Relaxed structures from a DFT study of CO adsorbed on Si-terminated PtSi(011) (axes b < a < c)

They can include metastable forms and reference structures, such as a clean host or a free molecule. Learned potentials proposed many of the starting structures, and made any amorphous part.

A slab (COPt48Si48), relaxed in rev-vdW-DF2 with the first 48 atoms held:
98
Lattice="13.2958 0 0 -5.9615 11.8844 0 0 0 25" pbc="T T F"
Si 6.135 1.099 6
Si 12.101 1.52 6
Si 1.321 4.07 6
Si 7.286 4.491 6
Si -3.494 7.041 6
Si 2.472 7.462 6
Si 4.988 10.012 6
Si -2.342 10.433 6
Pt 3.877 0.831 6.859
Pt 8.06 2.352 6.859
Pt -0.938 3.802 6.859
Pt 3.245 5.323 6.859
Pt 7.544 6.773 6.859
Pt -1.569 8.294 6.859
Pt 2.729 9.744 6.859
Pt 6.912 11.265 6.859
Pt 10.164 0.376 7.21
Pt 1.167 1.826 7.21
Pt 5.35 3.347 7.21
Pt 9.648 4.797 7.21
Pt 0.535 6.318 7.21
Pt 4.834 7.768 7.21
Pt -4.279 9.289 7.21
Pt 0.019 10.739 7.21
Si 7.906 0.108 8.069
Si 10.422 2.658 8.069
Si 3.091 3.079 8.069
Si 5.607 5.629 8.069
Si -1.723 6.051 8.069
Si 0.793 8.601 8.069
Si 6.758 9.022 8.069
Si -4.021 11.572 8.069
Si 4.608 0.151 9.099
Si 7.124 2.701 9.099
Si -0.206 3.122 9.099
Si 2.31 5.672 9.099
Si 8.275 6.093 9.099
Si -2.505 8.643 9.099
Si 3.461 9.065 9.099
Si 5.977 11.615 9.099
Pt 0.567 0.984 9.958
Pt 4.866 2.433 9.958
Pt 9.049 3.955 9.958
Pt 0.051 5.405 9.958
Pt 4.234 6.926 9.958
Pt 8.533 8.376 9.958
Pt -0.58 9.897 9.958
Pt 3.719 11.347 9.958
Pt 6.956 0.474 10.268
Pt 11.178 1.968 10.264
Pt 2.137 3.442 10.26
Pt 6.357 4.933 10.252
Pt -2.673 6.409 10.258
Pt 1.551 7.913 10.264
Pt 5.797 9.384 10.27
Pt -3.27 10.882 10.281
Si 2.848 1.305 11.128
Si 8.948 1.639 11.118
Si -1.966 4.269 11.123
Si 4.125 4.612 11.12
Si 6.509 7.23 11.098
Si -0.678 7.579 11.121
Si 1.699 10.213 11.122
Si 7.776 10.581 11.1
Si -0.421 1.249 12.29
Si 5.543 1.649 12.29
Si 8.069 4.192 12.285
Si 0.733 4.622 12.294
Si 3.25 7.163 12.297
Si 9.244 7.569 12.27
Si -1.559 10.138 12.283
Si 4.393 10.56 12.273
Pt 10.547 0.983 13.045
Pt 1.565 2.438 13.047
Pt 5.746 3.957 13.028
Pt 0.925 6.931 13.049
Pt -3.89 9.895 13.033
Pt 0.413 11.344 13.046
Pt 10.038 5.397 13.06
Pt 5.21 8.372 13.085
Pt 3.597 0.425 13.2
Pt 7.847 1.901 13.2
Pt -1.229 3.405 13.206
Pt 3.038 4.872 13.209
Pt 7.256 6.372 13.198
Pt -1.77 7.845 13.209
Pt 2.449 9.348 13.202
Pt 6.694 10.861 13.21
Si 7.484 8.692 13.97
Si 1.316 0.183 14.154
Si 3.838 2.724 14.185
Si 9.786 3.138 14.169
Si -0.975 5.691 14.174
Si 4.975 6.104 14.164
Si 0.169 9.093 14.166
Si 2.684 11.637 14.169
C 7.916 8.547 15.752
O 8.171 8.456 16.872

A slab (COPt48Si48), relaxed in rev-vdW-DF2 with the first 48 atoms held:
98
Lattice="13.2958 0 0 -5.9615 11.8844 0 0 0 25" pbc="T T F"
Si 6.135 1.099 6
Si 12.101 1.52 6
Si 1.321 4.07 6
Si 7.286 4.491 6
Si -3.494 7.041 6
Si 2.472 7.462 6
Si 4.988 10.012 6
Si -2.342 10.433 6
Pt 3.877 0.831 6.859
Pt 8.06 2.352 6.859
Pt -0.938 3.802 6.859
Pt 3.245 5.323 6.859
Pt 7.544 6.773 6.859
Pt -1.569 8.294 6.859
Pt 2.729 9.744 6.859
Pt 6.912 11.265 6.859
Pt 10.164 0.376 7.21
Pt 1.167 1.826 7.21
Pt 5.35 3.347 7.21
Pt 9.648 4.797 7.21
Pt 0.535 6.318 7.21
Pt 4.834 7.768 7.21
Pt -4.279 9.289 7.21
Pt 0.019 10.739 7.21
Si 7.906 0.108 8.069
Si 10.422 2.658 8.069
Si 3.091 3.079 8.069
Si 5.607 5.629 8.069
Si -1.723 6.051 8.069
Si 0.793 8.601 8.069
Si 6.758 9.022 8.069
Si -4.021 11.572 8.069
Si 4.608 0.151 9.099
Si 7.124 2.701 9.099
Si -0.206 3.122 9.099
Si 2.31 5.672 9.099
Si 8.275 6.093 9.099
Si -2.505 8.643 9.099
Si 3.461 9.065 9.099
Si 5.977 11.615 9.099
Pt 0.567 0.984 9.958
Pt 4.866 2.433 9.958
Pt 9.049 3.955 9.958
Pt 0.051 5.405 9.958
Pt 4.234 6.926 9.958
Pt 8.533 8.376 9.958
Pt -0.58 9.897 9.958
Pt 3.719 11.347 9.958
Pt 6.947 0.466 10.252
Pt 11.177 1.961 10.27
Pt 2.135 3.446 10.264
Pt 6.353 4.941 10.258
Pt -2.677 6.413 10.281
Pt 1.545 7.91 10.26
Pt 5.804 9.391 10.264
Pt -3.269 10.887 10.268
Si 2.84 1.306 11.118
Si 8.932 1.633 11.097
Si -1.937 4.267 11.101
Si 4.124 4.614 11.123
Si 6.505 7.248 11.121
Si -0.684 7.588 11.128
Si 1.7 10.211 11.12
Si 7.794 10.555 11.122
Si -0.439 1.234 12.273
Si 5.516 1.664 12.285
Si 8.008 4.228 12.27
Si 0.731 4.641 12.29
Si 3.229 7.184 12.294
Si 9.187 7.608 12.283
Si -1.586 10.15 12.29
Si 4.372 10.573 12.297
Pt 1.537 2.44 13.045
Pt 10.015 5.416 13.034
Pt 0.904 6.949 13.047
Pt 5.207 8.391 13.049
Pt -3.915 9.912 13.046
Pt 0.386 11.366 13.027
Pt 10.536 0.983 13.085
Pt 5.711 3.965 13.06
Pt 3.568 0.438 13.2
Pt 7.83 1.914 13.196
Pt -1.201 3.426 13.21
Pt 3.021 4.885 13.206
Pt 7.232 6.391 13.209
Pt -1.806 7.862 13.2
Pt 2.419 9.357 13.209
Pt 6.683 10.837 13.202
Si 9.801 3.158 13.97
Si 1.29 0.189 14.17
Si 3.804 2.726 14.169
Si -1 5.716 14.154
Si 4.951 6.137 14.174
Si 7.478 8.685 14.166
Si 0.14 9.109 14.185
Si 2.651 11.641 14.164
C 9.457 3.468 15.751
O 9.248 3.645 16.87

A slab (COPt48Si48), relaxed in rev-vdW-DF2 with the first 48 atoms held:
98
Lattice="13.2958 0 0 -5.9615 11.8844 0 0 0 25" pbc="T T F"
Si 6.135 1.099 6
Si 12.101 1.52 6
Si 1.321 4.07 6
Si 7.286 4.491 6
Si -3.494 7.041 6
Si 2.472 7.462 6
Si 4.988 10.012 6
Si -2.342 10.433 6
Pt 3.877 0.831 6.859
Pt 8.06 2.352 6.859
Pt -0.938 3.802 6.859
Pt 3.245 5.323 6.859
Pt 7.544 6.773 6.859
Pt -1.569 8.294 6.859
Pt 2.729 9.744 6.859
Pt 6.912 11.265 6.859
Pt 10.164 0.376 7.21
Pt 1.167 1.826 7.21
Pt 5.35 3.347 7.21
Pt 9.648 4.797 7.21
Pt 0.535 6.318 7.21
Pt 4.834 7.768 7.21
Pt -4.279 9.289 7.21
Pt 0.019 10.739 7.21
Si 7.906 0.108 8.069
Si 10.422 2.658 8.069
Si 3.091 3.079 8.069
Si 5.607 5.629 8.069
Si -1.723 6.051 8.069
Si 0.793 8.601 8.069
Si 6.758 9.022 8.069
Si -4.021 11.572 8.069
Si 4.608 0.151 9.099
Si 7.124 2.701 9.099
Si -0.206 3.122 9.099
Si 2.31 5.672 9.099
Si 8.275 6.093 9.099
Si -2.505 8.643 9.099
Si 3.461 9.065 9.099
Si 5.977 11.615 9.099
Pt 0.567 0.984 9.958
Pt 4.866 2.433 9.958
Pt 9.049 3.955 9.958
Pt 0.051 5.405 9.958
Pt 4.234 6.926 9.958
Pt 8.533 8.376 9.958
Pt -0.58 9.897 9.958
Pt 3.719 11.347 9.958
Pt 2.136 3.45 10.246
Pt 6.95 0.474 10.251
Pt 11.175 1.976 10.269
Pt 6.361 4.948 10.268
Pt -2.662 6.397 10.274
Pt 1.549 7.916 10.27
Pt 5.801 9.389 10.264
Pt -3.272 10.89 10.263
Si 2.85 1.307 11.114
Si 8.927 1.659 11.109
Si 4.121 4.619 11.116
Si 6.503 7.251 11.125
Si -0.688 7.586 11.109
Si 1.69 10.22 11.126
Si 7.789 10.556 11.121
Si -1.946 4.253 11.224
Si -0.484 1.241 12.256
Si 5.511 1.668 12.289
Si 8.026 4.232 12.26
Si 0.681 4.643 12.301
Si 3.215 7.184 12.293
Si 9.18 7.607 12.279
Si -1.582 10.175 12.277
Si 4.372 10.566 12.293
Pt 10.486 1.004 12.992
Pt 1.527 2.444 12.96
Pt 5.701 3.982 13.042
Pt 0.879 6.956 13.042
Pt 5.2 8.384 13.046
Pt -3.918 9.922 13.036
Pt 0.397 11.37 13.033
Pt 10.014 5.425 13.069
Pt 3.572 0.445 13.207
Pt 7.802 1.938 13.184
Pt 2.998 4.887 13.19
Pt 7.237 6.395 13.209
Pt -1.828 7.904 13.165
Pt 2.416 9.357 13.211
Pt 6.665 10.834 13.194
Pt -1.258 3.43 13.483
Si 1.284 0.186 14.126
Si 2.657 11.665 14.147
Si 3.795 2.741 14.155
Si 9.584 3.256 14.233
Si -1.022 5.876 14.234
Si 4.946 6.129 14.165
Si 7.474 8.695 14.167
Si 0.131 9.129 14.191
C -0.772 2.868 15.293
O -0.52 2.571 16.37

A slab (COPt48Si48), relaxed in rev-vdW-DF2 with the first 48 atoms held:
98
Lattice="13.2958 0 0 -5.9615 11.8844 0 0 0 25" pbc="T T F"
Si 6.135 1.099 6
Si 12.101 1.52 6
Si 1.321 4.07 6
Si 7.286 4.491 6
Si -3.494 7.041 6
Si 2.472 7.462 6
Si 4.988 10.012 6
Si -2.342 10.433 6
Pt 3.877 0.831 6.859
Pt 8.06 2.352 6.859
Pt -0.938 3.802 6.859
Pt 3.245 5.323 6.859
Pt 7.544 6.773 6.859
Pt -1.569 8.294 6.859
Pt 2.729 9.744 6.859
Pt 6.912 11.265 6.859
Pt 10.164 0.376 7.21
Pt 1.167 1.826 7.21
Pt 5.35 3.347 7.21
Pt 9.648 4.797 7.21
Pt 0.535 6.318 7.21
Pt 4.834 7.768 7.21
Pt -4.279 9.289 7.21
Pt 0.019 10.739 7.21
Si 7.906 0.108 8.069
Si 10.422 2.658 8.069
Si 3.091 3.079 8.069
Si 5.607 5.629 8.069
Si -1.723 6.051 8.069
Si 0.793 8.601 8.069
Si 6.758 9.022 8.069
Si -4.021 11.572 8.069
Si 4.608 0.151 9.099
Si 7.124 2.701 9.099
Si -0.206 3.122 9.099
Si 2.31 5.672 9.099
Si 8.275 6.093 9.099
Si -2.505 8.643 9.099
Si 3.461 9.065 9.099
Si 5.977 11.615 9.099
Pt 0.567 0.984 9.958
Pt 4.866 2.433 9.958
Pt 9.049 3.955 9.958
Pt 0.051 5.405 9.958
Pt 4.234 6.926 9.958
Pt 8.533 8.376 9.958
Pt -0.58 9.897 9.958
Pt 3.719 11.347 9.958
Pt 5.817 9.417 10.238
Pt -3.281 10.882 10.247
Pt 6.953 0.476 10.268
Pt 11.173 1.966 10.265
Pt 2.138 3.443 10.268
Pt 6.349 4.936 10.272
Pt -2.678 6.415 10.257
Pt 1.538 7.899 10.263
Si 6.583 7.24 11.044
Si 2.845 1.295 11.118
Si 8.944 1.641 11.127
Si -1.963 4.271 11.114
Si -0.696 7.576 11.113
Si 1.691 10.215 11.105
Si 4.12 4.601 11.157
Si 7.809 10.532 11.191
Si -0.435 1.151 12.323
Si 5.531 1.672 12.293
Si 8.04 4.171 12.276
Si 0.727 4.587 12.296
Si 3.137 7.132 12.273
Si -1.565 10.145 12.285
Si 4.368 10.573 12.257
Si 9.167 7.619 12.375
Pt 5.122 8.344 12.767
Pt 1.538 2.4 13.049
Pt 10.033 5.387 13.009
Pt -3.832 9.909 13.017
Pt 10.539 0.955 13.052
Pt 5.694 3.952 13.092
Pt 7.256 6.349 13.129
Pt 0.867 6.895 13.063
Pt 0.38 11.363 13.06
Pt 3.604 0.463 13.21
Pt 7.836 1.904 13.208
Pt -1.236 3.36 13.185
Pt -1.792 7.832 13.196
Pt 2.374 9.34 13.18
Pt 3.024 4.894 13.271
Pt 6.715 10.712 13.299
Si 1.319 0.087 14.119
Si 9.783 3.138 14.147
Si 3.812 2.724 14.179
Si -1.03 5.656 14.156
Si 5.043 6.228 14.152
Si 0.116 9.088 14.166
Si 2.659 11.615 14.157
Si 6.85 8.429 14.438
C 5.59 7.427 15.744
O 5.29 7.494 16.883
